Relaxed crystal structures

SrNiAl4Si2 (P4/mmm), relaxed in r2SCAN:
{"group": "P4/mmm", "cell": {"a": 4.17, "c": 8.121}, "sites": [["Sr", "1a", 0, 0, 0], ["Ni", "1b", 0, 0, 0.5], ["Al", "4i", 0, 0.5, 0.3387], ["Si", "2h", 0.5, 0.5, 0.1474]]}
